Relaxed crystal structures

ZrSb (P63/mmc), relaxed in r2SCAN+rVV10:
{"group": "P6_3/mmc", "cell": {"a": 4.148, "c": 6.785}, "sites": [["Zr", "2a", 0, 0, 0], ["Sb", "2c", "1/3", "2/3", 0.25]]}
